Relaxed crystal structures

PdAg2 (I4/mmm), relaxed in r2SCAN+rVV10:
{"group": "I4/mmm", "cell": {"a": 2.862, "c": 11.784}, "sites": [["Pd", "2a", 0, 0, 0], ["Ag", "4e", 0, 0, 0.3362]]}

PtAg2 (Immm), relaxed in r2SCAN+rVV10:
{"group": "Immm", "cell": {"a": 2.795, "b": 8.494, "c": 4.092}, "sites": [["Pt", "2a", 0, 0, 0], ["Ag", "4g", 0, 0.3348, 0]]}

PtAg2 (Cmcm), relaxed in r2SCAN+rVV10:
{"group": "Cmcm", "cell": {"a": 4.089, "b": 11.796, "c": 4.028}, "sites": [["Pt", "4c", 0, 0.0798, 0.25], ["Ag", "4c", 0, 0.416, 0.25], ["Ag", "4c", 0, 0.75, 0.25]]}

PtAg2 (Cmcm), relaxed in r2SCAN+rVV10:
{"group": "Cmcm", "cell": {"a": 2.797, "b": 14.835, "c": 4.692}, "sites": [["Pt", "4c", 0, 0.113, 0.25], ["Ag", "4c", 0, 0.4455, 0.25], ["Ag", "4c", 0, 0.7783, 0.25]]}

Pt2AgAu3 (Cmcm), relaxed in r2SCAN+rVV10:
{"group": "Cmcm", "cell": {"a": 2.828, "b": 14.731, "c": 9.45}, "sites": [["Pt", "4a", 0, 0, 0], ["Au", "8f", 0, 0.3346, -0.0038], ["Pt", "4c", 0, 0.2247, 0.25], ["Ag", "4c", 0, 0.5565, 0.25], ["Au", "4c", 0, 0.8903, 0.25]]}

Pt3CuAg5 (Cmcm), relaxed in r2SCAN+rVV10:
{"group": "Cmcm", "cell": {"a": 2.79, "b": 14.647, "c": 13.789}, "sites": [["Pt", "8f", 0, 0.1129, 0.0941], ["Ag", "8f", 0, 0.4429, 0.0788], ["Ag", "8f", 0, 0.7768, 0.0833], ["Pt", "4c", 0, 0.3249, 0.25], ["Cu", "4c", 0, 0.6651, 0.25], ["Ag", "4c", 0, -0.0054, 0.25]]}

Pt3CuAg5 (Imm2), relaxed in r2SCAN+rVV10:
{"group": "Imm2", "cell": {"a": 2.783, "b": 12.03, "c": 8.423}, "sites": [["Pt", "2a", 0, 0, 0], ["Pt", "4d", 0, 0.343, 0.0194], ["Cu", "2a", 0, 0, 0.6749], ["Ag", "2a", 0, 0, 0.3416], ["Ag", "4d", 0, 0.3319, 0.3453], ["Ag", "4d", 0, 0.333, 0.6744]]}

PtAg2 (C2/m), relaxed in r2SCAN+rVV10:
{"group": "C2/m", "cell": {"a": 14.856, "b": 2.799, "c": 7.778, "beta": 115.49}, "sites": [["Pt", "2a", 0, 0, 0], ["Ag", "4i", 0.3347, 0, 0.004], ["Pt", "4i", 0.849, 0, 0.3335], ["Ag", "4i", 0.5175, 0, 0.3338], ["Ag", "4i", 0.1842, 0, 0.3314]]}

Pt8CuAg15 (Cm), relaxed in r2SCAN+rVV10:
{"group": "Cm", "cell": {"a": 11.153, "b": 9.354, "c": 7.501, "beta": 100.68}, "sites": [["Cu", "2a", 0.1115, 0, 0.8935], ["Ag", "2a", 0.3588, 0, 0.8897], ["Ag", "2a", 0.6111, 0, 0.8905], ["Ag", "2a", 0.8632, 0, 0.8897], ["Pt", "2a", 0.0289, 0, 0.2187], ["Pt", "2a", 0.2755, 0, 0.2198], ["Pt", "2a", 0.5279, 0, 0.2253], ["Pt", "2a", 0.7783, 0, 0.226], ["Ag", "2a", 0.1928, 0, 0.5573], ["Ag", "2a", 0.4436, 0, 0.557], ["Ag", "2a", 0.6951, 0, 0.5586], ["Ag", "2a", 0.9467, 0, 0.5576], ["Ag", "4b", 0.1385, 0.2482, 0.1082], ["Ag", "4b", 0.3886, 0.25, 0.1102], ["Pt", "4b", 0.2204, 0.2449, 0.7769], ["Pt", "4b", 0.4736, 0.2549, 0.7768], ["Ag", "4b", 0.0554, 0.2503, 0.4432], ["Ag", "4b", 0.3055, 0.2496, 0.4452]]}

Pt8CuAg13Au2 (Cm), relaxed in r2SCAN:
{"group": "Cm", "cell": {"a": 11.223, "b": 9.415, "c": 7.541, "beta": 100.72}, "sites": [["Cu", "2a", 0.1114, 0, 0.8921], ["Au", "2a", 0.3574, 0, 0.8893], ["Ag", "2a", 0.6111, 0, 0.8895], ["Au", "2a", 0.8647, 0, 0.8895], ["Pt", "2a", 0.0292, 0, 0.2196], ["Pt", "2a", 0.2755, 0, 0.2197], ["Pt", "2a", 0.5279, 0, 0.2255], ["Pt", "2a", 0.7786, 0, 0.2251], ["Ag", "2a", 0.1927, 0, 0.5557], ["Ag", "2a", 0.4436, 0, 0.557], ["Ag", "2a", 0.6952, 0, 0.5573], ["Ag", "2a", 0.947, 0, 0.5572], ["Ag", "4b", 0.1385, 0.2484, 0.1105], ["Ag", "4b", 0.3887, 0.2499, 0.112], ["Pt", "4b", 0.2204, 0.245, 0.7786], ["Pt", "4b", 0.4731, 0.2546, 0.7786], ["Ag", "4b", 0.0554, 0.2505, 0.4455], ["Ag", "4b", 0.3054, 0.2497, 0.4455]]}

Pt3Ag2Au4 (Cm), relaxed in r2SCAN:
{"group": "Cm", "cell": {"a": 14.836, "b": 2.833, "c": 7.871, "beta": 115.04}, "sites": [["Pt", "2a", 0, 0, 0], ["Ag", "2a", 0.3358, 0, 0.0091], ["Au", "2a", 0.6661, 0, -0.0014], ["Pt", "2a", 0.8468, 0, 0.3354], ["Ag", "2a", 0.5145, 0, 0.3328], ["Au", "2a", 0.1809, 0, 0.3331], ["Pt", "2a", 0.1495, 0, 0.6691], ["Au", "2a", 0.4814, 0, 0.6652], ["Au", "2a", 0.8145, 0, 0.6743]]}

Pt3Ag2Au4 (Cm), relaxed in r2SCAN+rVV10:
{"group": "Cm", "cell": {"a": 14.756, "b": 2.82, "c": 7.825, "beta": 115.03}, "sites": [["Pt", "2a", 0, 0, 0], ["Ag", "2a", 0.3357, 0, 0.0083], ["Au", "2a", 0.6663, 0, -0.0014], ["Pt", "2a", 0.8472, 0, 0.3349], ["Ag", "2a", 0.5147, 0, 0.3325], ["Au", "2a", 0.1811, 0, 0.3329], ["Pt", "2a", 0.1494, 0, 0.6686], ["Au", "2a", 0.4814, 0, 0.6652], ["Au", "2a", 0.8146, 0, 0.6738]]}

Pt3Ag2Au4 (P-3m1), relaxed in r2SCAN+rVV10:
{"group": "P-3m1", "cell": {"a": 2.818, "c": 21.358}, "sites": [["Pt", "1a", 0, 0, 0], ["Ag", "2d", "1/3", "2/3", 0.1092], ["Pt", "2d", "1/3", "2/3", 0.7819], ["Au", "2c", 0, 0, 0.3289], ["Au", "2d", "1/3", "2/3", 0.4427]]}

Pt3Ag2Au4 (C2/m), relaxed in r2SCAN+rVV10:
{"group": "C2/m", "cell": {"a": 4.906, "b": 8.488, "c": 7.036, "beta": 90.86}, "sites": [["Pt", "2a", 0, 0, 0], ["Pt", "4g", 0, 0.3335, 0], ["Ag", "4i", 0.334, 0, 0.3322], ["Au", "8j", 0.3336, 0.3334, 0.3311]]}
